Relaxed point defects in V5Mn4Fe2 (P4/mmm)

Each is one defect in a periodic cell, named by the atoms that it adds and removes. Nearby atoms may have rearranged, and its site needn't be the most stable one. Unless it was free, the lattice is the bulk crystal's, which may come from another functional.

One V vacancy (Fe32Mn64V79, net moment 70.3 μB), relaxed in r2SCAN:
175
Lattice="5.9382 5.9382 0 -5.9382 5.9382 0 0 0 32.3164" pbc="T T T"
V -2.969 2.969 0
V 0 2.982 0
V 2.969 2.969 0
V -2.957 5.938 0
V 0 5.938 0
V 2.957 5.938 0
V 0 8.895 0
Mn -1.437 1.437 1.427
Mn 1.437 1.437 1.427
Mn -4.502 4.502 1.427
Mn 4.502 4.502 1.427
Mn -1.488 4.45 1.474
Mn 1.488 4.45 1.474
Mn -1.488 7.426 1.474
Mn 1.488 7.426 1.474
V 0 0 3.03
V -2.969 2.969 2.984
V 0 2.965 2.991
V 2.969 2.969 2.984
V -2.973 5.938 2.991
V 0 5.938 2.991
V 2.973 5.938 2.991
V 0 8.911 2.991
Fe -1.492 1.492 4.38
Fe 1.492 1.492 4.38
Fe -4.447 4.447 4.38
Fe 4.447 4.447 4.38
Fe -1.485 4.453 4.377
Fe 1.485 4.453 4.377
Fe -1.485 7.423 4.377
Fe 1.485 7.423 4.377
Fe 0 0 5.828
Fe -2.969 2.969 5.824
Fe 0 2.971 5.822
Fe 2.969 2.969 5.824
Fe -2.967 5.938 5.822
Fe 0 5.938 5.821
Fe 2.967 5.938 5.822
Fe 0 8.906 5.822
V -1.484 1.484 7.213
V 1.484 1.484 7.213
V -4.454 4.454 7.213
V -1.484 4.454 7.213
V 1.484 4.454 7.213
V 4.454 4.454 7.213
V -1.484 7.422 7.213
V 1.484 7.422 7.213
Mn 0 0 8.741
Mn -2.969 2.969 8.739
Mn 0 2.969 8.739
Mn 2.969 2.969 8.739
Mn -2.969 5.938 8.739
Mn 0 5.938 8.738
Mn 2.969 5.938 8.739
Mn 0 8.907 8.739
V -1.485 1.485 10.202
V 1.485 1.485 10.202
V -4.453 4.453 10.202
V -1.484 4.454 10.202
V 1.484 4.454 10.202
V 4.453 4.453 10.202
V -1.484 7.423 10.202
V 1.484 7.423 10.202
Mn 0 0 11.7
Mn -2.969 2.969 11.7
Mn 0 2.969 11.7
Mn 2.969 2.969 11.7
Mn -2.969 5.938 11.7
Mn 0 5.938 11.7
Mn 2.969 5.938 11.7
Mn 0 8.907 11.7
V -1.485 1.485 13.183
V 1.485 1.485 13.183
V -4.454 4.454 13.183
V -1.485 4.454 13.183
V 1.485 4.454 13.183
V 4.454 4.454 13.183
V -1.485 7.423 13.183
V 1.485 7.423 13.183
Mn 0 0 14.671
Mn -2.969 2.969 14.671
Mn 0 2.969 14.671
Mn 2.969 2.969 14.671
Mn -2.969 5.938 14.671
Mn 0 5.938 14.671
Mn 2.969 5.938 14.671
Mn 0 8.907 14.671
V -1.485 1.485 16.158
V 1.485 1.485 16.158
V -4.454 4.454 16.158
V -1.485 4.454 16.158
V 1.485 4.454 16.158
V 4.454 4.454 16.158
V -1.485 7.423 16.158
V 1.485 7.423 16.158
Mn 0 0 17.645
Mn -2.969 2.969 17.645
Mn 0 2.969 17.645
Mn 2.969 2.969 17.645
Mn -2.969 5.938 17.645
Mn 0 5.938 17.645
Mn 2.969 5.938 17.645
Mn 0 8.907 17.645
V -1.485 1.485 19.133
V 1.485 1.485 19.133
V -4.454 4.454 19.133
V -1.485 4.454 19.133
V 1.485 4.454 19.133
V 4.454 4.454 19.133
V -1.485 7.423 19.133
V 1.485 7.423 19.133
Mn 0 0 20.616
Mn -2.969 2.969 20.616
Mn 0 2.969 20.616
Mn 2.969 2.969 20.616
Mn -2.969 5.938 20.616
Mn 0 5.938 20.617
Mn 2.969 5.938 20.616
Mn 0 8.907 20.616
V -1.485 1.485 22.115
V 1.485 1.485 22.115
V -4.453 4.453 22.115
V -1.484 4.454 22.115
V 1.484 4.454 22.115
V 4.453 4.453 22.115
V -1.484 7.423 22.115
V 1.484 7.423 22.115
Mn 0 0 23.576
Mn -2.969 2.969 23.577
Mn 0 2.969 23.578
Mn 2.969 2.969 23.577
Mn -2.969 5.938 23.578
Mn 0 5.938 23.578
Mn 2.969 5.938 23.578
Mn 0 8.907 23.578
V -1.484 1.484 25.104
V 1.484 1.484 25.104
V -4.454 4.454 25.104
V -1.484 4.454 25.104
V 1.484 4.454 25.104
V 4.454 4.454 25.104
V -1.484 7.422 25.104
V 1.484 7.422 25.104
Fe 0 0 26.488
Fe -2.969 2.969 26.492
Fe 0 2.971 26.494
Fe 2.969 2.969 26.492
Fe -2.967 5.938 26.494
Fe 0 5.938 26.495
Fe 2.967 5.938 26.494
Fe 0 8.906 26.494
Fe -1.492 1.492 27.936
Fe 1.492 1.492 27.936
Fe -4.447 4.447 27.936
Fe 4.447 4.447 27.936
Fe -1.485 4.453 27.939
Fe 1.485 4.453 27.939
Fe -1.485 7.423 27.939
Fe 1.485 7.423 27.939
V 0 0 29.286
V -2.969 2.969 29.332
V 0 2.965 29.326
V 2.969 2.969 29.332
V -2.973 5.938 29.326
V 0 5.938 29.325
V 2.973 5.938 29.326
V 0 8.911 29.326
Mn -1.488 4.45 30.842
Mn 1.488 4.45 30.842
Mn -1.488 7.426 30.842
Mn 1.488 7.426 30.842
Mn -1.437 1.437 30.889
Mn 1.437 1.437 30.889
Mn -4.502 4.502 30.889
Mn 4.502 4.502 30.889

One Mn vacancy (Fe32Mn63V80, net moment 66.1 μB), relaxed in r2SCAN:
175
Lattice="5.9382 5.9382 0 -5.9382 5.9382 0 0 0 32.3164" pbc="T T T"
V 0 0 0.007
V -2.969 2.969 0.007
V 0 2.969 0.008
V 2.969 2.969 0.007
V -2.969 5.938 0.008
V 0 5.938 0.008
V 2.969 5.938 0.008
V 0 8.907 0.008
Mn -1.485 1.485 1.484
Mn 1.485 1.485 1.484
Mn -4.453 4.453 1.484
Mn -1.484 4.454 1.485
Mn 1.484 4.454 1.485
Mn 4.453 4.453 1.484
Mn -1.484 7.422 1.485
Mn 1.484 7.422 1.485
V 0 0 3.013
V -2.969 2.969 3.011
V 0 2.97 3.012
V 2.969 2.969 3.011
V -2.968 5.938 3.012
V 0 5.938 3.01
V 2.968 5.938 3.012
V 0 8.906 3.012
Fe -1.488 1.488 4.401
Fe 1.488 1.488 4.401
Fe -4.45 4.45 4.401
Fe -1.484 4.454 4.403
Fe 1.484 4.454 4.403
Fe 4.45 4.45 4.401
Fe -1.484 7.423 4.403
Fe 1.484 7.423 4.403
Fe 0 0 5.85
Fe 0 2.96 5.846
Fe -2.979 5.938 5.846
Fe 0 5.938 5.834
Fe 2.979 5.938 5.846
Fe 0 8.917 5.846
Fe -2.969 2.969 5.857
Fe 2.969 2.969 5.857
V -1.469 1.469 7.242
V 1.469 1.469 7.242
V -4.469 4.469 7.242
V -1.482 4.456 7.227
V 1.482 4.456 7.227
V 4.469 4.469 7.242
V -1.482 7.42 7.227
V 1.482 7.42 7.227
Mn -2.969 2.969 8.745
Mn 0 3.001 8.738
Mn 2.969 2.969 8.745
Mn -2.937 5.938 8.738
Mn 0 5.938 8.743
Mn 2.937 5.938 8.738
Mn 0 8.876 8.738
V -1.454 1.454 10.164
V 1.454 1.454 10.164
V -4.484 4.484 10.164
V -1.487 4.451 10.199
V 1.487 4.451 10.199
V 4.484 4.484 10.164
V -1.487 7.426 10.199
V 1.487 7.426 10.199
Mn 0 0 11.723
Mn -2.969 2.969 11.686
Mn 0 2.958 11.687
Mn 2.969 2.969 11.686
Mn -2.98 5.938 11.687
Mn 0 5.938 11.693
Mn 2.98 5.938 11.687
Mn 0 8.918 11.687
V -1.484 1.484 13.165
V 1.484 1.484 13.165
V -4.454 4.454 13.165
V -1.486 4.452 13.169
V 1.486 4.452 13.169
V 4.454 4.454 13.165
V -1.486 7.425 13.169
V 1.486 7.425 13.169
Mn 0 0 14.668
Mn -2.969 2.969 14.662
Mn 0 2.97 14.659
Mn 2.969 2.969 14.662
Mn -2.968 5.938 14.659
Mn 0 5.938 14.659
Mn 2.968 5.938 14.659
Mn 0 8.907 14.659
V -1.485 1.485 16.144
V 1.485 1.485 16.144
V -4.454 4.454 16.144
V -1.485 4.453 16.146
V 1.485 4.453 16.146
V 4.454 4.454 16.144
V -1.485 7.423 16.146
V 1.485 7.423 16.146
Mn 0 0 17.641
Mn -2.969 2.969 17.635
Mn 0 2.969 17.634
Mn 2.969 2.969 17.635
Mn -2.969 5.938 17.634
Mn 0 5.938 17.635
Mn 2.969 5.938 17.634
Mn 0 8.907 17.634
V -1.485 1.485 19.123
V 1.485 1.485 19.123
V -4.454 4.454 19.123
V -1.485 4.454 19.123
V 1.485 4.454 19.123
V 4.454 4.454 19.123
V -1.485 7.423 19.123
V 1.485 7.423 19.123
Mn 0 0 20.609
Mn -2.969 2.969 20.607
Mn 0 2.969 20.607
Mn 2.969 2.969 20.607
Mn -2.969 5.938 20.607
Mn 0 5.938 20.608
Mn 2.969 5.938 20.607
Mn 0 8.907 20.607
V -1.485 1.485 22.106
V 1.485 1.485 22.106
V -4.454 4.454 22.106
V -1.485 4.454 22.106
V 1.485 4.454 22.106
V 4.454 4.454 22.106
V -1.485 7.423 22.106
V 1.485 7.423 22.106
Mn 0 0 23.57
Mn -2.969 2.969 23.569
Mn 0 2.969 23.57
Mn 2.969 2.969 23.569
Mn -2.969 5.938 23.57
Mn 0 5.938 23.57
Mn 2.969 5.938 23.57
Mn 0 8.907 23.57
V -1.485 1.485 25.096
V 1.485 1.485 25.096
V -4.454 4.454 25.096
V -1.484 4.454 25.096
V 1.484 4.454 25.096
V 4.454 4.454 25.096
V -1.484 7.423 25.096
V 1.484 7.423 25.096
Fe 0 0 26.488
Fe -2.969 2.969 26.487
Fe 0 2.969 26.488
Fe 2.969 2.969 26.487
Fe -2.969 5.938 26.488
Fe 0 5.938 26.487
Fe 2.969 5.938 26.488
Fe 0 8.907 26.488
Fe -1.485 1.485 27.931
Fe 1.485 1.485 27.931
Fe -4.454 4.454 27.931
Fe -1.485 4.454 27.931
Fe 1.485 4.454 27.931
Fe 4.454 4.454 27.931
Fe -1.485 7.423 27.931
Fe 1.485 7.423 27.931
V 0 0 29.322
V -2.969 2.969 29.322
V 0 2.969 29.323
V 2.969 2.969 29.322
V -2.969 5.938 29.323
V 0 5.938 29.323
V 2.969 5.938 29.323
V 0 8.907 29.323
Mn -1.485 1.485 30.847
Mn 1.485 1.485 30.847
Mn -4.454 4.454 30.847
Mn -1.485 4.454 30.848
Mn 1.485 4.454 30.848
Mn 4.454 4.454 30.847
Mn -1.485 7.423 30.848
Mn 1.485 7.423 30.848

One Fe vacancy (Fe31Mn64V80, net moment 65.5 μB), relaxed in r2SCAN:
175
Lattice="5.9382 5.9382 0 -5.9382 5.9382 0 0 0 32.3164" pbc="T T T"
V 0 0 0.014
V -2.969 2.969 0.008
V 0 2.97 0.014
V 2.969 2.969 0.008
V -2.968 5.938 0.014
V 0 5.938 0.01
V 2.968 5.938 0.014
V 0 8.906 0.014
Mn -1.489 1.489 1.488
Mn 1.489 1.489 1.488
Mn -4.45 4.45 1.488
Mn 4.45 4.45 1.488
Mn -1.484 4.455 1.487
Mn 1.484 4.455 1.487
Mn -1.484 7.422 1.487
Mn 1.484 7.422 1.487
V 0 0 3.016
V -2.969 2.969 3.01
V 0 2.963 3.02
V 2.969 2.969 3.01
V -2.975 5.938 3.02
V 0 5.938 3.004
V 2.975 5.938 3.02
V 0 8.913 3.02
Fe -1.459 1.459 4.434
Fe 1.459 1.459 4.434
Fe -4.479 4.479 4.434
Fe -1.485 4.454 4.39
Fe 1.485 4.454 4.39
Fe 4.479 4.479 4.434
Fe -1.485 7.423 4.39
Fe 1.485 7.423 4.39
Fe -2.969 2.969 5.83
Fe 0 2.996 5.845
Fe 2.969 2.969 5.83
Fe -2.942 5.938 5.845
Fe 0 5.938 5.831
Fe 2.942 5.938 5.845
Fe 0 8.88 5.845
V -1.471 1.471 7.181
V 1.471 1.471 7.181
V -4.467 4.467 7.181
V -1.483 4.455 7.218
V 1.483 4.455 7.218
V 4.467 4.467 7.181
V -1.483 7.422 7.218
V 1.483 7.422 7.218
Mn 0 0 8.749
Mn -2.969 2.969 8.725
Mn 0 2.96 8.733
Mn 2.969 2.969 8.725
Mn -2.978 5.938 8.733
Mn 0 5.938 8.739
Mn 2.978 5.938 8.733
Mn 0 8.916 8.733
V -1.484 1.484 10.193
V 1.484 1.484 10.193
V -4.454 4.454 10.193
V -1.486 4.452 10.196
V 1.486 4.452 10.196
V 4.454 4.454 10.193
V -1.486 7.424 10.196
V 1.486 7.424 10.196
Mn 0 0 11.699
Mn -2.969 2.969 11.693
Mn 0 2.97 11.694
Mn 2.969 2.969 11.693
Mn -2.968 5.938 11.694
Mn 0 5.938 11.695
Mn 2.968 5.938 11.694
Mn 0 8.907 11.694
V -1.485 1.485 13.176
V 1.485 1.485 13.176
V -4.453 4.453 13.176
V -1.485 4.453 13.177
V 1.485 4.453 13.177
V 4.453 4.453 13.176
V -1.485 7.423 13.177
V 1.485 7.423 13.177
Mn 0 0 14.671
Mn -2.969 2.969 14.666
Mn 0 2.969 14.665
Mn 2.969 2.969 14.666
Mn -2.969 5.938 14.665
Mn 0 5.938 14.667
Mn 2.969 5.938 14.665
Mn 0 8.907 14.665
V -1.485 1.485 16.152
V 1.485 1.485 16.152
V -4.454 4.454 16.152
V -1.485 4.454 16.153
V 1.485 4.454 16.153
V 4.454 4.454 16.152
V -1.485 7.423 16.153
V 1.485 7.423 16.153
Mn 0 0 17.642
Mn -2.969 2.969 17.641
Mn 0 2.969 17.64
Mn 2.969 2.969 17.641
Mn -2.969 5.938 17.64
Mn 0 5.938 17.641
Mn 2.969 5.938 17.64
Mn 0 8.907 17.64
V -1.485 1.485 19.129
V 1.485 1.485 19.129
V -4.454 4.454 19.129
V -1.485 4.454 19.129
V 1.485 4.454 19.129
V 4.454 4.454 19.129
V -1.485 7.423 19.129
V 1.485 7.423 19.129
Mn 0 0 20.614
Mn -2.969 2.969 20.613
Mn 0 2.969 20.613
Mn 2.969 2.969 20.613
Mn -2.969 5.938 20.613
Mn 0 5.938 20.613
Mn 2.969 5.938 20.613
Mn 0 8.907 20.613
V -1.485 1.485 22.112
V 1.485 1.485 22.112
V -4.454 4.454 22.112
V -1.484 4.454 22.112
V 1.484 4.454 22.112
V 4.454 4.454 22.112
V -1.484 7.423 22.112
V 1.484 7.423 22.112
Mn 0 0 23.576
Mn -2.969 2.969 23.576
Mn 0 2.969 23.576
Mn 2.969 2.969 23.576
Mn -2.969 5.938 23.576
Mn 0 5.938 23.575
Mn 2.969 5.938 23.576
Mn 0 8.907 23.576
V -1.485 1.485 25.102
V 1.485 1.485 25.102
V -4.454 4.454 25.102
V -1.484 4.454 25.102
V 1.484 4.454 25.102
V 4.454 4.454 25.102
V -1.484 7.423 25.102
V 1.484 7.423 25.102
Fe 0 0 26.493
Fe -2.969 2.969 26.493
Fe 0 2.969 26.493
Fe 2.969 2.969 26.493
Fe -2.969 5.938 26.493
Fe 0 5.938 26.493
Fe 2.969 5.938 26.493
Fe 0 8.907 26.493
Fe -1.485 1.485 27.936
Fe 1.485 1.485 27.936
Fe -4.454 4.454 27.936
Fe -1.485 4.454 27.936
Fe 1.485 4.454 27.936
Fe 4.454 4.454 27.936
Fe -1.485 7.423 27.936
Fe 1.485 7.423 27.936
V 0 0 29.326
V -2.969 2.969 29.325
V 0 2.969 29.327
V 2.969 2.969 29.325
V -2.969 5.938 29.327
V 0 5.938 29.327
V 2.969 5.938 29.327
V 0 8.907 29.327
Mn -1.484 1.484 30.852
Mn 1.484 1.484 30.852
Mn -4.454 4.454 30.852
Mn -1.484 4.454 30.851
Mn 1.484 4.454 30.851
Mn 4.454 4.454 30.852
Mn -1.484 7.423 30.851
Mn 1.484 7.423 30.851
